Relaxed point defects in BeCdSn2P4 (I-42m)

Each is one defect in a periodic cell, named by the atoms that it adds and removes. Nearby atoms may have rearranged, and its site needn't be the most stable one. Unless it was free, the lattice is the bulk crystal's, which may come from another functional.

One interstitial Sn atom (Be6Cd6P24Sn13, charge +2), loosely relaxed in r2SCAN:
49
Lattice="2.8417 -8.525 -5.556 2.8417 8.525 -5.556 8.525 -2.8417 5.556" pbc="T T T"
Sn 5.683 2.842 -8.315
Sn 5.935 -2.733 -8.058
P 4.088 -4.132 -6.801
P 4.103 1.598 -6.782
P 7.387 -1.361 -6.625
Be 2.857 -2.838 -5.55
Cd 5.662 -5.697 -5.515
Cd 11.307 0.039 -5.493
Cd 5.634 0.078 -5.464
Be 2.836 2.826 -5.521
Be 2.83 8.424 -5.522
Be 8.505 -2.786 -5.45
P 4.066 -7.283 -4.287
P 7.246 -4.111 -4.281
P 4.128 -1.588 -4.279
P 7.28 1.604 -4.271
P 4.11 4.155 -4.262
P 12.99 -4.172 -4.173
P 9.818 -1.585 -4.235
Sn 5.727 -8.446 -2.788
Sn 8.559 -5.634 -2.757
Sn 5.68 -2.857 -2.754
Sn 8.463 -0.054 -2.798
Sn 5.624 2.797 -2.822
Sn 11.371 -2.849 -2.711
Sn 2.874 -0.042 -2.737
P 10.133 1.258 -1.381
P 6.719 4.603 -1.423
P 6.984 -6.911 -1.257
P 1.262 -1.286 -1.255
P 4.406 -4.42 -1.24
P 10.106 -4.398 -1.203
P 6.939 -1.274 -1.231
P 4.412 1.286 -1.234
P 9.898 -10.288 -1.076
Cd 8.407 3.059 -0.729
Be 5.686 -5.675 -0.019
Cd 2.851 -2.833 -0.015
Cd 8.527 -2.818 0.01
Be 5.708 0.032 -0.028
P 10.132 -6.971 1.237
P 6.933 -4.395 1.238
P 4.404 -1.199 1.208
P 6.983 1.236 1.34
Sn 9.638 1.696 1.32
P 10.065 -1.3 1.365
Sn 8.579 -5.634 2.688
Sn 5.62 -2.805 2.683
Sn 8.375 -0.272 3.039

One interstitial Sn atom (Be6Cd6P24Sn13, charge +3, atomic moments summing to 0.6 μB), relaxed in r2SCAN:
49
Lattice="2.8417 -8.525 -5.556 2.8417 8.525 -5.556 8.525 -2.8417 5.556" pbc="T T T"
Be 5.706 -0.003 -11.035
Sn 5.733 -2.888 -8.166
Sn 8.531 -0.001 -8.227
Sn 5.692 2.803 -8.203
P 4.148 -4.112 -6.664
P 7.333 -1.628 -6.705
P 4.066 1.59 -6.698
Cd 5.57 -0.154 -5.596
Be 8.54 2.832 -5.543
Cd 5.673 -5.725 -5.409
Be 2.86 -2.87 -5.441
Be 8.531 -2.915 -5.413
Cd 11.37 0.004 -5.426
Be 2.817 2.834 -5.417
Cd 5.744 5.701 -5.44
P 9.87 -1.68 -4.254
P 7.162 1.455 -4.343
P 4.036 4.199 -4.283
P 4.095 -7.291 -4.162
P 7.262 -4.162 -4.184
P 4.103 -1.619 -4.175
P 13.026 -4.072 -4.092
Sn 8.458 -0.211 -2.795
Sn 5.478 2.783 -2.802
Sn 5.673 -2.899 -2.684
Sn 2.875 -0.023 -2.671
Cd 8.51 2.814 -2.727
Sn 8.506 -5.675 -2.623
Sn 11.347 -2.85 -2.628
P 6.93 -1.317 -1.16
P 10.055 1.283 -1.213
P 7.012 4.354 -1.226
P 10.141 -10.058 -1.1
P 6.968 -6.985 -1.138
P 10.127 -4.456 -1.138
P 4.407 -4.428 -1.145
P 1.32 -1.247 -1.117
P 4.401 1.258 -1.144
Cd 8.671 -2.733 -0.01
Be 5.722 0.025 0.031
Sn 8.561 2.861 0.323
P 10.151 -7.014 1.349
P 7.074 -4.324 1.276
P 4.434 -1.186 1.328
P 10.134 -1.262 1.403
P 6.959 1.226 1.433
Sn 8.726 -5.633 2.841
Sn 5.778 -2.649 2.83
Sn 8.609 -0.014 2.947

One interstitial Sn atom (Be6Cd6P24Sn13, charge +1, atomic moments summing to 0.6 μB), relaxed in r2SCAN:
49
Lattice="2.8417 -8.525 -5.556 2.8417 8.525 -5.556 8.525 -2.8417 5.556" pbc="T T T"
Sn 5.987 -2.681 -7.978
P 4.058 -4.143 -6.85
P 4.113 1.623 -6.789
P 7.488 -1.27 -6.621
Cd 5.655 -5.691 -5.574
Be 2.861 -2.838 -5.59
Be 8.529 -2.76 -5.469
Cd 11.308 0.03 -5.524
Cd 5.658 0.094 -5.485
Be 2.825 2.85 -5.522
Be 2.831 8.378 -5.519
P 4.079 -7.292 -4.317
P 7.235 -4.086 -4.323
P 4.128 -1.579 -4.315
P 7.291 1.617 -4.269
P 9.825 -1.569 -4.223
P 4.113 4.156 -4.236
P 12.987 -4.187 -4.149
Sn 8.412 5.64 -2.876
Sn 5.775 -8.417 -2.822
Sn 2.853 -5.684 -2.792
Sn 8.566 -5.592 -2.799
Sn 5.678 -2.84 -2.782
Sn 2.853 -0.051 -2.77
Sn 8.487 -0.02 -2.782
Sn 5.616 2.774 -2.826
Sn 11.389 -2.826 -2.72
P 6.699 4.54 -1.408
P 7.015 -6.875 -1.288
P 4.412 -4.413 -1.269
P 1.253 -1.313 -1.285
P 4.397 1.252 -1.253
P 10.104 1.298 -1.329
P 10.109 -4.374 -1.224
P 6.943 -1.267 -1.249
P 9.785 -10.452 -1.016
Cd 8.444 3.124 -0.527
Be 5.694 -5.668 -0.038
Cd 2.842 -2.845 -0.021
Cd 8.537 -2.797 0.011
Be 5.717 0.036 -0.034
P 10.145 -6.979 1.197
P 6.942 -4.397 1.219
P 4.424 -1.219 1.195
P 6.976 1.28 1.321
P 10.046 -1.272 1.389
Sn 9.65 1.621 1.502
Sn 8.554 -5.686 2.676
Sn 8.245 -0.345 3.139

P in place of one Be atom (Be5Cd6P25Sn12, charge +3), relaxed in r2SCAN:
48
Lattice="2.8417 -8.525 -5.556 2.8417 8.525 -5.556 8.525 -2.8417 5.556" pbc="T T T"
Sn 5.768 -2.874 -8.309
Sn 8.58 -0.065 -8.296
Sn 5.613 2.897 -8.293
P 4.112 -4.064 -6.814
P 7.246 -1.552 -6.783
P 4.112 1.569 -6.794
Cd 5.728 -5.63 -5.644
Be 8.506 -2.854 -5.562
Be 8.504 2.823 -5.577
Cd 5.668 0.002 -5.516
Cd 11.308 0.054 -5.462
Cd 5.743 5.642 -5.463
P 4.136 -7.224 -4.291
P 7.242 -4.109 -4.3
P 12.913 -4.125 -4.296
P 4.085 -1.576 -4.275
P 9.756 -1.568 -4.313
P 7.258 1.568 -4.306
P 4.118 4.088 -4.304
Sn 8.523 -5.667 -2.793
Sn 5.685 -2.835 -2.781
Sn 11.302 -2.762 -2.751
Sn 8.49 -0.008 -2.779
Sn 2.9 0.075 -2.803
Sn 5.697 2.818 -2.79
Sn 11.279 2.8 -2.809
Sn 8.497 5.589 -2.796
P 10.082 -10.065 -1.252
P 6.95 -6.939 -1.28
P 4.416 -4.416 -1.276
P 10.108 -4.412 -1.282
P 1.292 -1.288 -1.256
P 6.948 -1.28 -1.253
P 10.084 1.243 -1.258
P 4.44 1.271 -1.233
P 6.926 4.402 -1.246
Cd 8.482 2.792 -0.072
Be 11.358 -5.651 -0.011
Cd 8.536 -2.838 -0.03
P 0.001 0.002 -0.002
Be 5.712 -0.011 -0.008
Be 11.365 0.004 -0.013
P 6.957 -4.415 1.214
P 10.104 -1.277 1.233
P 10.093 -6.911 1.258
P 4.469 -1.274 1.278
P 6.953 1.254 1.282
Sn 8.61 0.049 2.736

P in place of one Be atom (Be5Cd6P25Sn12, charge +1), relaxed in r2SCAN:
48
Lattice="2.8417 -8.525 -5.556 2.8417 8.525 -5.556 8.525 -2.8417 5.556" pbc="T T T"
Sn 8.564 -0.108 -8.36
Sn 5.614 -2.764 -8.297
Sn 5.61 2.765 -8.345
P 4.09 -4.124 -6.812
P 7.268 -1.572 -6.814
P 4.053 1.619 -6.724
Cd 5.713 -5.703 -5.669
Cd 5.759 0.068 -5.616
P 2.878 8.282 -5.618
Be 8.495 -2.839 -5.502
Cd 11.325 -0.063 -5.438
P 4.258 -1.658 -4.479
P 4.119 -7.323 -4.372
P 7.272 -4.2 -4.292
P 7.234 1.647 -4.293
P 4.081 4.255 -4.3
P 9.715 -1.565 -4.181
P 12.697 -3.945 -4.008
Sn 3.087 0.043 -3.063
Sn 5.708 -2.888 -2.821
Sn 5.676 2.949 -2.793
Sn 8.496 5.606 -2.757
Sn 8.53 -5.761 -2.746
Sn 8.488 0.1 -2.747
Sn 11.118 -2.821 -2.482
P 1.53 -1.147 -1.533
P 6.932 -7.036 -1.268
P 4.401 -4.464 -1.317
P 6.932 -1.261 -1.29
P 4.467 1.286 -1.346
P 10.137 -10.148 -1.225
P 10.096 1.403 -1.237
P 6.937 4.438 -1.185
P 9.919 -4.501 -1.059
Cd 2.873 -2.816 -0.067
Be 5.678 -5.704 -0.039
Be 11.348 -5.732 -0.005
Be 5.706 0.008 -0.04
Be 11.367 0.147 -0.012
Cd 8.435 -2.769 0.077
Cd 8.53 2.91 0.113
P 4.481 -1.301 1.235
P 10.159 -1.226 1.159
P 10.1 -6.987 1.254
P 6.928 -4.419 1.261
P 6.988 1.215 1.285
Sn 8.563 -5.643 2.744
Sn 8.618 -0.051 2.762

P in place of one Cd atom (Be6Cd5P25Sn12, charge +3), loosely relaxed in r2SCAN:
48
Lattice="2.8417 -8.525 -5.556 2.8417 8.525 -5.556 8.525 -2.8417 5.556" pbc="T T T"
Sn 5.6 -2.831 -8.341
P 4.108 -4.139 -6.831
P 7.103 -1.395 -6.681
P 4.291 1.422 -6.685
Be 2.905 -2.805 -5.661
Cd 5.696 -5.657 -5.554
Cd 5.667 5.698 -5.554
Be 8.52 -2.793 -5.451
P 5.688 0.006 -5.546
Be 2.84 2.785 -5.461
P 12.957 -4.111 -4.354
P 4.274 -1.417 -4.423
P 7.103 1.426 -4.423
P 4.121 -7.255 -4.331
P 7.279 -4.115 -4.29
P 9.887 -1.543 -4.268
P 4.09 4.147 -4.281
Sn 5.696 -8.443 -2.785
Sn 2.938 -5.667 -2.808
Sn 8.549 -5.703 -2.793
Sn 11.394 -2.933 -2.779
Sn 5.776 -2.825 -2.777
Sn 2.839 0.073 -2.78
Sn 5.595 2.85 -2.76
Sn 8.502 5.685 -2.76
Sn 8.534 -0.085 -2.747
P 10.096 -10.104 -1.261
P 4.411 -4.349 -1.285
P 1.298 -1.279 -1.304
P 10.146 1.214 -1.282
P 6.886 4.45 -1.264
P 6.982 -6.946 -1.248
P 10.079 -4.419 -1.248
P 6.94 -1.27 -1.204
P 4.406 1.266 -1.233
Be 5.637 -5.709 -0.126
Cd 8.61 -8.473 0
Cd 8.446 -2.932 0.042
Be 5.646 -0.006 0.029
Cd 8.516 2.825 -0.021
P 10.041 -1.311 1.243
P 6.948 1.26 1.235
P 10.193 -6.887 1.281
P 6.83 -4.519 1.298
P 4.367 -1.284 1.293
Sn 8.53 -5.693 2.763
Sn 8.491 -0.016 2.761
Be 8.553 -2.834 5.498

Be in place of one P atom (Be7Cd6P23Sn12, charge +1), relaxed in r2SCAN:
48
Lattice="2.8417 -8.525 -5.556 2.8417 8.525 -5.556 8.525 -2.8417 5.556" pbc="T T T"
Be 6.267 0.589 -9.317
Sn 5.79 -2.831 -8.232
P 4.095 -4.104 -6.793
P 7.345 -1.551 -6.738
P 4.135 1.659 -6.749
Cd 5.858 -5.518 -5.704
Cd 11.325 0.031 -5.56
Be 2.839 -2.819 -5.542
Be 8.556 -2.835 -5.488
Cd 5.707 0.024 -5.549
Be 2.864 2.886 -5.512
P 4.137 -1.565 -4.308
P 9.815 -1.543 -4.255
P 7.274 1.591 -4.279
P 7.286 -4.089 -4.218
P 4.142 4.14 -4.249
P 13.264 -3.784 -4.108
Sn 5.617 -8.533 -2.913
Sn 2.829 -5.745 -2.921
Sn 2.863 0.018 -2.831
Sn 8.521 -5.7 -2.725
Sn 5.659 -2.837 -2.741
Sn 11.359 -2.735 -2.68
Sn 8.534 0.03 -2.745
Sn 5.723 2.851 -2.749
P 10.052 -10.047 -1.322
P 6.903 -7 -1.304
P 4.359 -4.454 -1.318
P 10.125 -4.404 -1.255
P 1.315 -1.316 -1.34
P 6.964 -1.255 -1.246
P 4.416 1.245 -1.238
P 10.151 1.315 -1.236
P 6.989 4.466 -1.223
Be 11.068 5.377 -0.502
Be 5.665 -5.687 -0.061
Cd 8.549 2.864 -0.058
Cd 2.881 -2.863 -0.002
Cd 8.53 -2.84 0
Be 5.726 0.011 0.01
P 10.089 -6.941 1.204
P 6.935 -4.421 1.22
P 4.439 -1.257 1.214
P 10.11 -1.249 1.237
P 6.991 1.321 1.273
Sn 8.528 -5.704 2.693
Sn 5.659 -2.832 2.708
Sn 8.559 0.01 2.743

Be in place of one P atom (Be7Cd6P23Sn12, charge +3), relaxed in r2SCAN:
48
Lattice="2.8417 -8.525 -5.556 2.8417 8.525 -5.556 8.525 -2.8417 5.556" pbc="T T T"
Sn 5.728 -2.989 -8.39
Be 5.64 -0.044 -7.987
P 7.187 -1.401 -7.02
P 4.277 1.515 -7.025
P 4.105 -4.139 -6.827
Cd 5.806 -5.574 -5.647
Be 2.878 -2.816 -5.599
Be 8.491 -2.748 -5.556
Be 2.946 2.815 -5.574
Cd 5.715 0.031 -5.313
P 7.263 -4.042 -4.283
P 4.12 -1.587 -4.286
P 9.748 -1.467 -4.345
P 7.314 1.639 -4.262
P 4.218 4.067 -4.342
P 13.146 -3.91 -4.145
Sn 5.672 -8.284 -2.978
Sn 3.07 -5.675 -2.963
Sn 8.553 -5.643 -2.791
Sn 11.224 -2.798 -2.836
Sn 2.865 0.027 -2.817
Sn 5.711 -2.794 -2.741
Sn 8.543 0.059 -2.726
Sn 5.731 2.859 -2.727
P 10.081 -10.043 -1.356
P 6.953 -6.913 -1.295
P 4.443 -4.405 -1.277
P 10.112 -4.389 -1.264
P 1.318 -1.302 -1.34
P 6.982 -1.231 -1.234
P 4.416 1.262 -1.242
P 10.208 1.285 -1.246
P 6.954 4.52 -1.234
Be 11.134 5.446 -0.398
Cd 8.567 2.886 -0.066
Cd 8.526 -8.51 -0.05
Be 5.717 -5.638 -0.017
Cd 2.86 -2.826 -0.024
Cd 8.536 -2.823 0.002
Be 5.722 0.043 -0.011
P 10.159 -6.974 1.141
P 6.972 -4.393 1.242
P 10.163 -1.268 1.192
P 4.404 -1.206 1.169
P 6.998 1.336 1.232
Sn 8.57 -5.713 2.705
Sn 5.652 -2.801 2.716
Sn 8.569 0.001 2.683

Be in place of one P atom (Be7Cd6P23Sn12, charge +2, atomic moments summing to 0.6 μB), relaxed in r2SCAN:
48
Lattice="2.8417 -8.525 -5.556 2.8417 8.525 -5.556 8.525 -2.8417 5.556" pbc="T T T"
Sn 5.73 -2.984 -8.354
Be 5.669 -0.016 -7.976
P 7.2 -1.4 -7.019
P 4.288 1.527 -7.034
P 4.1 -4.148 -6.804
Cd 5.772 -5.612 -5.591
Be 8.48 -2.739 -5.56
Be 2.963 2.806 -5.58
Cd 5.711 0.028 -5.322
P 9.764 -1.468 -4.352
P 7.26 -4.046 -4.278
P 4.122 -1.586 -4.283
P 7.311 1.642 -4.266
P 4.21 4.076 -4.327
P 13.157 -3.905 -4.128
Sn 5.657 -8.278 -3.089
Sn 3.087 -5.692 -3.09
Sn 8.535 -5.654 -2.774
Sn 11.235 -2.788 -2.827
Sn 2.868 0.025 -2.806
Sn 5.699 -2.813 -2.724
Sn 8.557 0.059 -2.741
Sn 5.727 2.858 -2.72
P 10.084 -10.047 -1.335
P 6.933 -6.94 -1.314
P 4.4 -4.417 -1.297
P 10.111 -4.382 -1.271
P 1.318 -1.297 -1.324
P 6.997 -1.231 -1.251
P 4.417 1.26 -1.228
P 10.212 1.289 -1.243
P 6.956 4.516 -1.225
Be 11.147 5.458 -0.38
Cd 8.526 -8.474 -0.058
Be 5.705 -5.639 -0.053
Cd 8.57 2.883 -0.052
Be 11.386 -5.645 -0.041
Cd 2.885 -2.829 -0.017
Cd 8.531 -2.829 0.01
Be 5.739 0.025 -0.013
P 10.117 -6.919 1.155
P 6.952 -4.401 1.24
P 10.164 -1.267 1.201
P 4.453 -1.239 1.181
P 6.998 1.335 1.243
Sn 8.56 -5.692 2.701
Sn 5.663 -2.807 2.72
Sn 8.567 -0.001 2.696

Be in place of one P atom (Be7Cd6P23Sn12, charge -2, atomic moments summing to 0.5 μB), loosely relaxed in r2SCAN:
48
Lattice="2.8417 -8.525 -5.556 2.8417 8.525 -5.556 8.525 -2.8417 5.556" pbc="T T T"
Sn 5.719 -2.803 -8.282
P 4.135 -4.108 -6.8
P 7.316 -1.582 -6.767
P 4.093 1.64 -6.761
Cd 5.695 0.013 -5.589
Cd 5.465 -5.909 -5.47
Be 8.501 -2.893 -5.522
Cd 11.377 0.007 -5.525
P 7.198 -4.196 -4.329
P 13.063 -3.977 -4.27
P 4.123 -1.571 -4.306
P 9.795 -1.595 -4.273
P 7.283 1.581 -4.31
P 4.11 4.134 -4.273
Be 3.972 -7.385 -4.243
Sn 5.571 -8.44 -2.877
Sn 2.922 -5.8 -2.868
Sn 8.494 -5.701 -2.765
Sn 5.678 -2.884 -2.783
Sn 2.866 0.007 -2.776
Sn 8.54 0.015 -2.773
Sn 5.698 2.841 -2.77
Sn 11.409 -2.796 -2.739
P 10.075 -10.086 -1.288
P 4.385 -4.412 -1.254
P 10.115 -4.417 -1.279
P 1.271 -1.268 -1.289
P 6.96 -1.274 -1.275
P 6.973 4.426 -1.251
P 6.953 -6.989 -1.246
P 4.423 1.29 -1.248
P 10.1 1.312 -1.248
Be 5.701 -5.672 -0.041
Be 11.358 -5.696 -0.005
Cd 2.859 -2.813 0.016
Cd 8.537 -2.847 -0.003
Be 5.692 -0.007 -0.016
Be 11.342 0.023 0.026
Cd 8.59 2.93 0.061
P 6.945 -4.419 1.245
P 6.968 1.297 1.245
P 10.123 -6.962 1.275
P 10.089 -1.255 1.275
P 4.417 -1.234 1.268
Sn 8.554 -5.688 2.735
Sn 5.671 -2.812 2.738
Sn 8.517 0.028 2.789
Be 8.534 -2.816 5.361

Be in place of one Sn atom (Be7Cd6P24Sn11, charge -2), relaxed in r2SCAN:
48
Lattice="2.8417 -8.525 -5.556 2.8417 8.525 -5.556 8.525 -2.8417 5.556" pbc="T T T"
Sn 5.688 -2.834 -8.326
P 4.259 1.756 -6.97
P 4.112 -4.109 -6.802
P 7.254 -1.547 -6.807
Be 8.516 -2.834 -5.555
Cd 5.618 0.079 -5.628
Be 2.892 2.809 -5.626
Be 2.884 -8.477 -5.51
Cd 5.603 -5.74 -5.463
P 7.245 -4.117 -4.298
P 12.942 -4.098 -4.292
P 4.122 -1.564 -4.315
P 9.812 -1.575 -4.292
P 7.25 1.571 -4.305
P 4.104 4.116 -4.306
P 3.935 -7.118 -4.136
Sn 5.606 -8.449 -2.817
Be 2.837 -5.68 -2.79
Sn 8.531 -5.666 -2.762
Sn 5.6 -2.932 -2.751
Sn 2.839 -0.023 -2.775
Sn 8.509 -0.017 -2.782
Sn 5.67 2.838 -2.785
Sn 11.447 -2.758 -2.724
P 4.266 -4.593 -1.424
P 10.133 -4.401 -1.251
P 6.918 -1.303 -1.269
P 10.093 1.266 -1.264
P 6.948 4.419 -1.26
P 10.101 -10.09 -1.248
P 6.968 -6.96 -1.244
P 1.264 -1.273 -1.243
P 4.391 1.279 -1.242
Be 5.63 -5.655 -0.07
Cd 2.9 -2.919 -0.09
Cd 8.519 -2.852 0.006
Be 5.665 -0.017 -0.005
Cd 8.535 2.848 0.006
Cd 8.599 -8.458 0.084
Be 11.326 -5.73 0.053
P 10.122 -1.272 1.242
P 6.947 -4.445 1.254
P 4.373 -1.273 1.254
P 6.948 1.262 1.263
P 10.272 -7.085 1.415
Sn 8.602 -5.75 2.733
Sn 5.692 -2.834 2.768
Sn 8.543 -0.007 2.778

Cd in place of one P atom (Be6Cd7P23Sn12, charge +1), loosely relaxed in r2SCAN:
48
Lattice="2.8417 -8.525 -5.556 2.8417 8.525 -5.556 8.525 -2.8417 5.556" pbc="T T T"
Sn 5.762 -2.854 -8.246
P 4.091 -4.121 -6.771
P 7.327 -1.553 -6.767
P 4.14 1.655 -6.792
Cd 5.786 -5.59 -5.612
Be 2.847 -2.79 -5.557
Cd 5.71 0.035 -5.573
Be 8.527 -2.854 -5.515
Cd 11.362 0.024 -5.506
Be 2.854 2.87 -5.541
Cd 5.71 5.695 -5.476
Cd 3.677 -7.675 -4.256
P 4.147 -1.552 -4.309
P 9.794 -1.553 -4.281
P 7.257 1.593 -4.275
P 4.125 4.116 -4.252
P 7.267 -4.105 -4.219
P 13.073 -3.988 -4.2
Sn 5.809 -8.583 -2.827
Sn 2.785 -5.536 -2.837
Sn 2.857 0.011 -2.82
Sn 8.532 0.028 -2.764
Sn 8.507 5.638 -2.81
Sn 8.542 -5.683 -2.716
Sn 5.673 -2.815 -2.735
Sn 11.363 -2.741 -2.73
Sn 5.697 2.834 -2.734
P 10.06 -10.072 -1.29
P 10.139 -4.372 -1.262
P 1.304 -1.327 -1.319
P 6.984 -1.246 -1.251
P 6.96 -6.965 -1.241
P 4.385 -4.383 -1.249
P 4.398 1.231 -1.214
P 10.12 1.299 -1.242
P 6.965 4.426 -1.213
Be 10.964 5.26 -0.535
Be 5.66 -5.682 -0.028
Cd 8.528 -2.841 0.007
Be 5.743 0.004 0.009
Cd 8.567 2.874 0.008
P 10.058 -6.852 1.208
P 6.935 -4.421 1.229
P 4.525 -1.301 1.244
P 10.109 -1.255 1.244
P 6.984 1.312 1.284
Sn 8.488 -5.699 2.714
Sn 8.552 0 2.753

Cd in place of one P atom (Be6Cd7P23Sn12, charge +3), relaxed in r2SCAN:
48
Lattice="2.8417 -8.525 -5.556 2.8417 8.525 -5.556 8.525 -2.8417 5.556" pbc="T T T"
Sn 5.745 -2.863 -8.294
P 4.092 -4.118 -6.801
P 7.287 -1.531 -6.795
P 4.143 1.616 -6.805
Cd 5.784 -5.583 -5.636
Be 2.866 -2.812 -5.554
Be 8.54 -2.84 -5.519
Cd 5.702 0.026 -5.53
Cd 11.343 -0.022 -5.501
Be 2.858 2.878 -5.53
Be 8.516 2.852 -5.502
Cd 5.672 5.682 -5.484
Cd 3.681 -7.671 -4.349
P 7.261 -4.091 -4.252
P 4.134 -1.564 -4.304
P 9.77 -1.552 -4.273
P 7.257 1.584 -4.26
P 4.135 4.1 -4.263
P 13.049 -4.003 -4.229
Sn 8.574 -5.652 -2.754
Sn 5.702 -2.783 -2.758
Sn 11.35 -2.771 -2.756
Sn 2.859 0.017 -2.829
Sn 11.337 2.793 -2.824
Sn 8.488 5.646 -2.805
Sn 5.867 -8.566 -2.682
Sn 2.788 -5.483 -2.668
Sn 8.516 0.023 -2.741
Sn 5.693 2.829 -2.732
P 10.062 -10.054 -1.307
P 10.141 -4.381 -1.254
P 1.312 -1.326 -1.325
P 6.983 -6.897 -1.225
P 4.46 -4.369 -1.227
P 6.97 -1.248 -1.226
P 4.391 1.231 -1.22
P 10.124 1.28 -1.239
P 6.954 4.435 -1.225
Be 10.919 5.221 -0.564
Cd 8.542 -2.831 -0.004
Be 5.72 0.023 0.012
Cd 8.55 2.866 -0.016
P 10.109 -6.936 1.187
P 6.97 -4.399 1.243
P 4.454 -1.262 1.22
P 10.122 -1.261 1.227
P 6.979 1.308 1.268
Sn 8.561 0.003 2.726

Cd in place of one P atom (Be6Cd7P23Sn12, charge -1), loosely relaxed in r2SCAN:
48
Lattice="2.8417 -8.525 -5.556 2.8417 8.525 -5.556 8.525 -2.8417 5.556" pbc="T T T"
Sn 5.74 -2.793 -8.287
Sn 8.549 0.019 -8.285
Sn 5.699 2.857 -8.266
P 4.102 -4.077 -6.83
P 7.306 -1.601 -6.714
P 4.071 1.64 -6.704
Cd 5.696 -5.689 -5.706
Cd 5.688 0.012 -5.558
Be 8.493 -2.915 -5.49
Cd 11.4 -0.037 -5.477
Cd 5.666 5.744 -5.496
Cd 3.899 -7.452 -4.473
P 4.129 -1.582 -4.293
P 9.782 -1.599 -4.255
P 7.283 1.578 -4.304
P 4.106 4.128 -4.262
P 7.207 -4.187 -4.246
P 13.119 -3.912 -4.241
Sn 2.848 -0.007 -2.796
Sn 8.53 0.014 -2.754
Sn 5.711 2.839 -2.776
Sn 8.525 -5.715 -2.726
Sn 5.662 -2.862 -2.732
Sn 11.399 -2.771 -2.717
P 9.996 -10.098 -1.369
P 1.257 -1.343 -1.368
P 10.133 -4.408 -1.263
P 6.969 -1.268 -1.25
P 4.457 1.238 -1.281
P 7.015 -6.969 -1.162
P 4.404 -4.357 -1.161
P 10.1 1.311 -1.246
P 6.958 4.427 -1.246
Be 5.705 -5.673 -0.015
Be 11.357 -5.688 0.016
Cd 8.533 -2.858 0.003
Be 5.72 -0.005 0.009
Be 11.316 0.03 0.05
Cd 8.614 2.957 0.037
P 6.939 -4.429 1.233
P 6.987 1.329 1.239
P 10.12 -6.966 1.265
P 10.075 -1.259 1.281
P 4.427 -1.233 1.259
Sn 8.525 -5.732 2.678
Sn 5.627 -2.845 2.682
Sn 8.505 0.015 2.769
Be 8.353 -2.996 5.076

Cd in place of one P atom (Be6Cd7P23Sn12, charge -3), loosely relaxed in r2SCAN:
48
Lattice="2.8417 -8.525 -5.556 2.8417 8.525 -5.556 8.525 -2.8417 5.556" pbc="T T T"
Sn 5.698 -2.807 -8.301
P 4.156 -4.101 -6.771
P 7.295 -1.593 -6.76
P 4.08 1.628 -6.741
Cd 5.7 0.018 -5.57
Cd 5.828 -5.569 -5.502
Be 2.87 -2.828 -5.527
Be 8.56 -2.835 -5.535
Cd 5.646 5.706 -5.536
Cd 3.988 -7.349 -4.764
P 12.914 -4.084 -4.285
P 9.845 -1.558 -4.277
P 7.337 1.56 -4.326
P 4.084 4.115 -4.269
P 7.346 -4.035 -4.206
P 4.13 -1.544 -4.246
Sn 5.615 -8.424 -2.857
Sn 2.93 -5.747 -2.832
Sn 8.557 0.012 -2.782
Sn 5.709 2.814 -2.814
Sn 8.517 -5.708 -2.705
Sn 5.68 -2.845 -2.718
Sn 11.401 -2.802 -2.735
Sn 2.823 0.005 -2.711
P 10.019 -10.156 -1.306
P 1.186 -1.321 -1.298
P 10.092 1.297 -1.25
P 6.952 4.407 -1.269
P 6.977 -6.982 -1.193
P 4.408 -4.387 -1.2
P 10.135 -4.404 -1.234
P 6.983 -1.241 -1.241
P 4.441 1.302 -1.237
Be 11.086 5.437 -0.304
Cd 8.595 -8.515 0.034
Be 5.722 -5.672 -0.031
Cd 8.528 -2.855 0.034
Be 5.682 -0.008 0.018
Be 11.324 0.007 0.034
Cd 8.502 2.848 0.039
P 6.928 -4.433 1.248
P 4.378 -1.244 1.228
P 10.152 -6.948 1.255
P 10.084 -1.263 1.31
P 6.94 1.257 1.313
Sn 8.543 -5.727 2.687
Sn 5.615 -2.819 2.687
Sn 8.513 -0.01 2.848

Cd in place of one P atom (Be6Cd7P23Sn12, charge +2, atomic moments summing to 0.6 μB), loosely relaxed in r2SCAN:
48
Lattice="2.8417 -8.525 -5.556 2.8417 8.525 -5.556 8.525 -2.8417 5.556" pbc="T T T"
Sn 5.752 -2.856 -8.274
P 4.092 -4.117 -6.786
P 7.305 -1.54 -6.784
P 4.144 1.635 -6.798
Cd 5.795 -5.577 -5.634
Be 2.856 -2.8 -5.555
Cd 5.706 0.031 -5.551
Be 8.535 -2.844 -5.518
Cd 11.352 0 -5.505
Be 2.856 2.873 -5.535
Be 8.511 2.85 -5.535
Cd 5.69 5.685 -5.482
Cd 3.671 -7.68 -4.303
P 4.14 -1.558 -4.306
P 9.782 -1.552 -4.277
P 7.257 1.589 -4.266
P 4.129 4.107 -4.258
P 7.267 -4.094 -4.234
P 13.056 -3.999 -4.219
Sn 5.836 -8.569 -2.757
Sn 2.794 -5.513 -2.753
Sn 2.859 0.014 -2.824
Sn 8.525 0.026 -2.752
Sn 11.336 2.803 -2.833
Sn 8.495 5.644 -2.808
Sn 8.556 -5.668 -2.733
Sn 5.686 -2.8 -2.746
Sn 11.357 -2.755 -2.742
Sn 5.696 2.833 -2.733
P 10.062 -10.063 -1.298
P 10.139 -4.375 -1.257
P 1.309 -1.328 -1.323
P 6.971 -6.931 -1.229
P 4.425 -4.377 -1.236
P 6.977 -1.247 -1.24
P 4.396 1.232 -1.217
P 10.121 1.289 -1.238
P 6.96 4.431 -1.218
Be 10.942 5.237 -0.551
Cd 8.535 -2.835 0.002
Be 5.731 0.012 0.01
Cd 8.553 2.865 -0.005
P 10.082 -6.895 1.196
P 6.956 -4.409 1.241
P 4.489 -1.285 1.229
P 10.116 -1.258 1.237
P 6.978 1.307 1.279
Sn 8.558 0.003 2.741
